Relaxed crystal structures

MnNi2Al3 (P-3m1), relaxed in r2SCAN:
{"group": "P-3m1", "cell": {"a": 4.13, "c": 5.127}, "sites": [["Mn", "1a", 0, 0, 0], ["Al", "1b", 0, 0, 0.5], ["Ni", "2d", "1/3", "2/3", 0.7094], ["Al", "2d", "1/3", "2/3", 0.2043]]}

Mn3Al10 (P63/mmc), relaxed in r2SCAN:
{"group": "P6_3/mmc", "cell": {"a": 7.517, "c": 7.864}, "sites": [["Mn", "6h", 0.1173, 0.2346, 0.25], ["Al", "2a", 0, 0, 0], ["Al", "6h", 0.4574, 0.9148, 0.25], ["Al", "12k", 0.2041, 0.4082, 0.9368]]}

YMn4Al8 (I4/mmm), relaxed in r2SCAN:
{"group": "I4/mmm", "cell": {"a": 8.892, "c": 5.088}, "sites": [["Y", "2a", 0, 0, 0], ["Mn", "8f", 0.25, 0.25, 0.25], ["Al", "8i", 0.3421, 0, 0], ["Al", "8j", 0.2786, 0.5, 0]]}

MnZnAl2 (I4/mmm), relaxed in r2SCAN:
{"group": "I4/mmm", "cell": {"a": 3.814, "c": 7.769}, "sites": [["Mn", "2a", 0, 0, 0], ["Zn", "2b", 0, 0, 0.5], ["Al", "4d", 0, 0.5, 0.25]]}

MnAl2 (Immm), relaxed in r2SCAN:
{"group": "Immm", "cell": {"a": 2.79, "b": 8.225, "c": 3.718}, "sites": [["Mn", "2a", 0, 0, 0], ["Al", "4g", 0, 0.3369, 0]]}

Mn2ZnAl3 (Pmma), relaxed in r2SCAN:
{"group": "Pmma", "cell": {"a": 5.536, "b": 2.778, "c": 11.114}, "sites": [["Mn", "2e", 0.25, 0, 0.0003], ["Zn", "2e", 0.25, 0, 0.3369], ["Al", "2e", 0.25, 0, 0.6578], ["Mn", "2d", 0, 0.5, 0.5], ["Al", "4j", -0.0001, 0.5, 0.1573]]}

MnAl2 (C2/c), relaxed in r2SCAN:
{"group": "C2/c", "cell": {"a": 4.767, "b": 8.077, "c": 4.787, "beta": 113.13}, "sites": [["Mn", "4e", 0, 0.0962, 0.25], ["Al", "4e", 0, 0.4272, 0.25], ["Al", "4e", 0, 0.7656, 0.25]]}

MnAl2 (C2/c), relaxed in r2SCAN:
{"group": "C2/c", "cell": {"a": 4.733, "b": 8.14, "c": 13.241, "beta": 90.78}, "sites": [["Mn", "8f", 0.1883, -0.0012, 0.0842], ["Mn", "4e", 0, 0.1911, 0.25], ["Al", "8f", 0.1843, 0.3339, 0.0832], ["Al", "8f", 0.1915, 0.6654, 0.0833], ["Al", "4e", 0, 0.5227, 0.25], ["Al", "4e", 0, 0.8611, 0.25]]}
